Relaxed structures: F-43m ZnTe(110) on P42/nmc ZrO2(100)

2 cells of ZnTe(110) on 3 of ZrO2(100), with [001] along [011]; the film is strained by +4.7% and +2.4% in the plane and −2.1% along its normal. The learned potential PET-MAD placed the film on the substrate, for up to three pairs of terminations. DFT then relaxed up to 6 Å on each side of the interface, with the rest of the substrate held and the rest of the film rigid, and the same atoms of each slab alone.

The strained slab of F-43m ZnTe(110) alone (18 Te and 18 Zn atoms), relaxed in r2SCAN+rVV10:
36
Lattice="3.5958 5.2012 0 -7.1917 5.2012 0 0 0 30.24" pbc="T T F"
Te -0.412 0.88 6.581
Te -4.009 3.48 6.581
Zn -1.513 3.151 7.272
Zn -5.108 5.752 7.272
Zn 2.346 4.841 8.754
Te -0.336 4.891 8.816
Zn -1.249 7.441 8.753
Te -3.93 7.493 8.815
Te -0.344 0.974 10.901
Zn -1.253 3.531 10.93
Te -3.941 3.575 10.901
Zn -4.848 6.132 10.93
Zn 2.354 4.84 13.013
Te -0.33 4.885 13.013
Zn -1.241 7.441 13.013
Te -3.926 7.486 13.013
Te -0.33 0.984 15.12
Zn -1.241 3.54 15.12
Te -3.926 3.585 15.12
Zn -4.837 6.14 15.12
Zn 2.354 4.84 17.226
Te -0.33 4.885 17.226
Zn -1.241 7.441 17.226
Te -3.926 7.486 17.226
Te -0.343 0.976 19.34
Zn -1.251 3.532 19.31
Te -3.939 3.576 19.34
Zn -4.847 6.132 19.31
Te -0.337 4.891 21.427
Te -3.933 7.491 21.427
Zn 2.345 4.84 21.486
Zn -1.251 7.44 21.486
Zn -1.513 3.149 22.969
Zn -5.109 5.75 22.969
Te -0.415 0.875 23.659
Te -4.011 3.476 23.659
